Relaxed structures: monolayer PtTe2 on NbN(100)

The learned potential PET-MAD placed the sheet on the contact. DFT then relaxed the sheet and the contact's outer planes.

The sheet on a slab of the contact (N68Nb68Pt12Te24), relaxed in r2SCAN+rVV10:
172
Lattice="0 6.8565 0 -23.7516 0 0 0 0 26.773" pbc="T T F"
N 0 0 6.972
N -6.986 0.403 6.972
N -13.971 0.807 6.972
N -20.957 1.21 6.972
N -4.191 1.613 6.972
N -11.177 2.017 6.972
N -18.163 2.42 6.972
N -1.397 2.823 6.972
N -8.383 3.227 6.972
N -15.369 3.63 6.972
N -22.354 4.033 6.972
N -5.589 4.436 6.972
N -12.574 4.84 6.972
N -19.56 5.243 6.972
N -2.794 5.646 6.972
N -9.78 6.05 6.972
N -16.766 6.453 6.972
Nb -11.876 0 7.321
Nb -18.861 0.403 7.321
Nb -2.096 0.807 7.321
Nb -9.082 1.21 7.321
Nb -16.067 1.613 7.321
Nb -23.053 2.017 7.321
Nb -6.287 2.42 7.321
Nb -13.273 2.823 7.321
Nb -20.259 3.227 7.321
Nb -3.493 3.63 7.321
Nb -10.479 4.033 7.321
Nb -17.464 4.436 7.321
Nb -0.699 4.84 7.321
Nb -7.684 5.243 7.321
Nb -14.67 5.646 7.321
Nb -21.656 6.05 7.321
Nb -4.89 6.453 7.321
Nb 0 0 9.264
Nb -6.986 0.403 9.264
Nb -13.971 0.807 9.264
Nb -20.957 1.21 9.264
Nb -4.191 1.613 9.264
Nb -11.177 2.017 9.264
Nb -18.163 2.42 9.264
Nb -1.397 2.823 9.264
Nb -8.383 3.227 9.264
Nb -15.369 3.63 9.264
Nb -22.354 4.033 9.264
Nb -5.589 4.436 9.264
Nb -12.574 4.84 9.264
Nb -19.56 5.243 9.264
Nb -2.794 5.646 9.264
Nb -9.78 6.05 9.264
Nb -16.766 6.453 9.264
N -11.876 0 9.454
N -18.861 0.403 9.454
N -2.096 0.807 9.454
N -9.082 1.21 9.454
N -16.067 1.613 9.454
N -23.053 2.017 9.454
N -6.287 2.42 9.454
N -13.273 2.823 9.454
N -20.259 3.227 9.454
N -3.493 3.63 9.454
N -10.479 4.033 9.454
N -17.464 4.436 9.454
N -0.699 4.84 9.454
N -7.684 5.243 9.454
N -14.67 5.646 9.454
N -21.656 6.05 9.454
N -4.89 6.453 9.454
N 0 0 11.55
N -6.986 0.403 11.55
N -13.971 0.807 11.55
N -20.957 1.21 11.55
N -4.191 1.613 11.55
N -11.177 2.017 11.55
N -18.163 2.42 11.55
N -1.397 2.823 11.55
N -8.383 3.227 11.55
N -15.369 3.63 11.55
N -22.354 4.033 11.55
N -5.589 4.436 11.55
N -12.574 4.84 11.55
N -19.56 5.243 11.55
N -2.794 5.646 11.55
N -9.78 6.05 11.55
N -16.766 6.453 11.55
Nb -11.876 0 11.771
Nb -18.861 0.403 11.771
Nb -2.096 0.807 11.771
Nb -9.082 1.21 11.771
Nb -16.067 1.613 11.771
Nb -23.053 2.017 11.771
Nb -6.287 2.42 11.771
Nb -13.273 2.823 11.771
Nb -20.259 3.227 11.771
Nb -3.493 3.63 11.771
Nb -10.479 4.033 11.771
Nb -17.464 4.436 11.771
Nb -0.699 4.84 11.771
Nb -7.684 5.243 11.771
Nb -14.67 5.646 11.771
Nb -21.656 6.05 11.771
Nb -4.89 6.453 11.771
Nb -13.993 0.769 13.706
Nb -20.662 1.065 13.722
Nb -4.478 1.776 13.733
Nb -11.206 2.059 13.718
Nb -15.267 3.59 13.708
Nb -12.614 4.823 13.721
Nb -19.337 5.187 13.748
Nb -7.271 0.461 13.791
N -2.194 0.908 13.849
Nb -17.924 2.372 13.792
Nb -1.683 2.976 13.775
Nb -8.659 3.299 13.797
Nb -22.023 3.825 13.774
Nb -5.789 4.505 13.769
Nb -3.111 5.862 13.78
Nb -9.981 6.11 13.75
Nb -16.535 6.398 13.794
Nb -23.45 6.71 13.77
N -11.981 0.049 13.947
N -18.609 0.338 13.93
N -22.928 1.918 13.863
N -6.55 2.497 13.923
N -13.25 2.769 13.948
N -19.992 3.113 13.942
N -3.688 3.778 13.95
N -0.677 4.837 13.861
N -5.158 6.589 13.928
N -9.24 1.237 14.024
N -15.954 1.597 14.042
N -10.637 4.105 14.023
N -17.311 4.421 13.992
N -7.869 5.269 13.963
N -14.567 5.575 14.028
N -21.441 5.915 13.963
Te -1.656 3.147 16.737
Te -21.497 3.173 16.732
Te -5.509 3.329 16.715
Te -23.44 6.578 16.723
Te -3.548 6.583 16.727
Te -17.55 3.009 16.811
Te -13.453 3.24 16.846
Te -9.441 3.205 16.832
Te -19.455 6.482 16.781
Te -15.605 6.525 16.785
Te -11.341 6.617 16.825
Te -7.504 6.719 16.804
Pt -21.472 0.827 18.119
Pt -13.473 0.888 18.135
Pt -1.616 0.885 18.132
Pt -23.427 4.306 18.132
Pt -17.51 0.787 18.235
Pt -5.53 0.948 18.157
Pt -19.506 4.228 18.187
Pt -15.502 4.254 18.198
Pt -11.457 4.352 18.245
Pt -7.487 4.391 18.199
Pt -3.564 4.353 18.175
Pt -9.443 0.946 18.264
Te -19.528 1.925 19.622
Te -23.412 2.041 19.572
Te -15.486 1.952 19.588
Te -11.496 2.019 19.635
Te -7.432 2.134 19.628
Te -3.559 2.053 19.597
Te -17.518 5.336 19.639
Te -21.457 5.429 19.572
Te -13.496 5.478 19.568
Te -5.497 5.508 19.621
Te -1.602 5.482 19.608
Te -9.465 5.503 19.671

The sheet on a slab of the contact (N85Nb85Pt12Te24), relaxed in r2SCAN+rVV10:
206
Lattice="0 6.8565 0 -23.7516 0 0 0 0 28.9584" pbc="T T F"
N -11.876 0 6.955
N -18.861 0.403 6.955
N -2.096 0.807 6.955
N -9.082 1.21 6.955
N -16.067 1.613 6.955
N -23.053 2.017 6.955
N -6.287 2.42 6.955
N -13.273 2.823 6.955
N -20.259 3.227 6.955
N -3.493 3.63 6.955
N -10.479 4.033 6.955
N -17.464 4.436 6.955
N -0.699 4.84 6.955
N -7.684 5.243 6.955
N -14.67 5.646 6.955
N -21.656 6.05 6.955
N -4.89 6.453 6.955
Nb 0 0 7.314
Nb -6.986 0.403 7.314
Nb -13.971 0.807 7.314
Nb -20.957 1.21 7.314
Nb -4.191 1.613 7.314
Nb -11.177 2.017 7.314
Nb -18.163 2.42 7.314
Nb -1.397 2.823 7.314
Nb -8.383 3.227 7.314
Nb -15.369 3.63 7.314
Nb -22.354 4.033 7.314
Nb -5.589 4.436 7.314
Nb -12.574 4.84 7.314
Nb -19.56 5.243 7.314
Nb -2.794 5.646 7.314
Nb -9.78 6.05 7.314
Nb -16.766 6.453 7.314
Nb -11.876 0 9.253
Nb -18.861 0.403 9.253
Nb -2.096 0.807 9.253
Nb -9.082 1.21 9.253
Nb -16.067 1.613 9.253
Nb -23.053 2.017 9.253
Nb -6.287 2.42 9.253
Nb -13.273 2.823 9.253
Nb -20.259 3.227 9.253
Nb -3.493 3.63 9.253
Nb -10.479 4.033 9.253
Nb -17.464 4.436 9.253
Nb -0.699 4.84 9.253
Nb -7.684 5.243 9.253
Nb -14.67 5.646 9.253
Nb -21.656 6.05 9.253
Nb -4.89 6.453 9.253
N 0 0 9.465
N -6.986 0.403 9.465
N -13.971 0.807 9.465
N -20.957 1.21 9.465
N -4.191 1.613 9.465
N -11.177 2.017 9.465
N -18.163 2.42 9.465
N -1.397 2.823 9.465
N -8.383 3.227 9.465
N -15.369 3.63 9.465
N -22.354 4.033 9.465
N -5.589 4.436 9.465
N -12.574 4.84 9.465
N -19.56 5.243 9.465
N -2.794 5.646 9.465
N -9.78 6.05 9.465
N -16.766 6.453 9.465
N -11.876 0 11.491
N -18.861 0.403 11.491
N -2.096 0.807 11.491
N -9.082 1.21 11.491
N -16.067 1.613 11.491
N -23.053 2.017 11.491
N -6.287 2.42 11.491
N -13.273 2.823 11.491
N -20.259 3.227 11.491
N -3.493 3.63 11.491
N -10.479 4.033 11.491
N -17.464 4.436 11.491
N -0.699 4.84 11.491
N -7.684 5.243 11.491
N -14.67 5.646 11.491
N -21.656 6.05 11.491
N -4.89 6.453 11.491
Nb 0 0 11.781
Nb -6.986 0.403 11.781
Nb -13.971 0.807 11.781
Nb -20.957 1.21 11.781
Nb -4.191 1.613 11.781
Nb -11.177 2.017 11.781
Nb -18.163 2.42 11.781
Nb -1.397 2.823 11.781
Nb -8.383 3.227 11.781
Nb -15.369 3.63 11.781
Nb -22.354 4.033 11.781
Nb -5.589 4.436 11.781
Nb -12.574 4.84 11.781
Nb -19.56 5.243 11.781
Nb -2.794 5.646 11.781
Nb -9.78 6.05 11.781
Nb -16.766 6.453 11.781
Nb -11.876 0 13.785
Nb -18.861 0.403 13.785
Nb -2.096 0.807 13.785
Nb -9.082 1.21 13.785
Nb -16.067 1.613 13.785
Nb -23.053 2.017 13.785
Nb -6.287 2.42 13.785
Nb -13.273 2.823 13.785
Nb -20.259 3.227 13.785
Nb -3.493 3.63 13.785
Nb -10.479 4.033 13.785
Nb -17.464 4.436 13.785
Nb -0.699 4.84 13.785
Nb -7.684 5.243 13.785
Nb -14.67 5.646 13.785
Nb -21.656 6.05 13.785
Nb -4.89 6.453 13.785
N 0 0 13.979
N -6.986 0.403 13.979
N -13.971 0.807 13.979
N -20.957 1.21 13.979
N -4.191 1.613 13.979
N -11.177 2.017 13.979
N -18.163 2.42 13.979
N -1.397 2.823 13.979
N -8.383 3.227 13.979
N -15.369 3.63 13.979
N -22.354 4.033 13.979
N -5.589 4.436 13.979
N -12.574 4.84 13.979
N -19.56 5.243 13.979
N -2.794 5.646 13.979
N -9.78 6.05 13.979
N -16.766 6.453 13.979
N -23.064 1.975 15.94
N -11.841 0.038 16.035
N -16.107 1.58 16.027
N -6.169 2.449 16.008
N -3.529 3.66 16.028
N -10.44 4.031 16.028
N -17.497 4.408 16.028
N -0.642 4.795 16
N -21.774 6.063 16.017
N -4.852 6.486 15.974
N -18.834 0.398 16.074
Nb -6.988 0.514 16.056
Nb -13.979 0.814 16.072
N -2.096 0.796 16.077
Nb -20.92 1.156 16.062
N -9.108 1.189 16.056
Nb -4.001 1.621 16.105
Nb -11.35 2.093 16.132
Nb -18.43 2.472 16.138
N -13.252 2.885 16.101
Nb -1.425 2.857 16.058
Nb -8.268 3.116 16.097
N -20.335 3.263 16.106
Nb -15.254 3.475 16.11
Nb -22.277 3.961 16.105
Nb -5.728 4.521 16.115
Nb -19.713 5.338 16.139
N -7.649 5.253 16.091
N -14.766 5.645 16.091
Nb -2.724 5.587 16.109
Nb -9.567 5.972 16.115
Nb -16.762 6.369 16.115
Nb -0.167 6.853 16.059
Nb -12.748 5.027 16.157
Te -22.875 2.537 18.811
Te -1.369 5.76 18.809
Te -3.323 2.227 18.904
Te -7.268 2.302 18.908
Te -5.285 5.613 18.909
Te -20.802 5.846 18.88
Te -11.218 2.269 18.997
Te -18.935 2.422 18.983
Te -15.047 2.468 18.955
Te -13.076 5.721 18.963
Te -9.259 5.721 18.988
Te -17.012 5.883 18.989
Pt -22.943 0.116 20.165
Pt -1.216 3.488 20.244
Pt -3.237 0.002 20.323
Pt -5.255 3.398 20.348
Pt -20.962 3.582 20.346
Pt -11.159 0.021 20.417
Pt -18.962 0.149 20.404
Pt -15.066 0.11 20.387
Pt -9.213 3.413 20.373
Pt -13.116 3.49 20.437
Pt -17.013 3.582 20.418
Pt -7.251 6.819 20.351
Te -1.144 1.191 21.607
Te -23.001 4.707 21.629
Te -21.037 1.247 21.733
Te -3.238 4.552 21.713
Te -5.249 1.091 21.751
Te -9.168 1.157 21.819
Te -16.995 1.315 21.839
Te -7.215 4.527 21.792
Te -19.028 4.715 21.844
Te -13.126 1.179 21.877
Te -11.144 4.587 21.86
Te -15.042 4.716 21.851
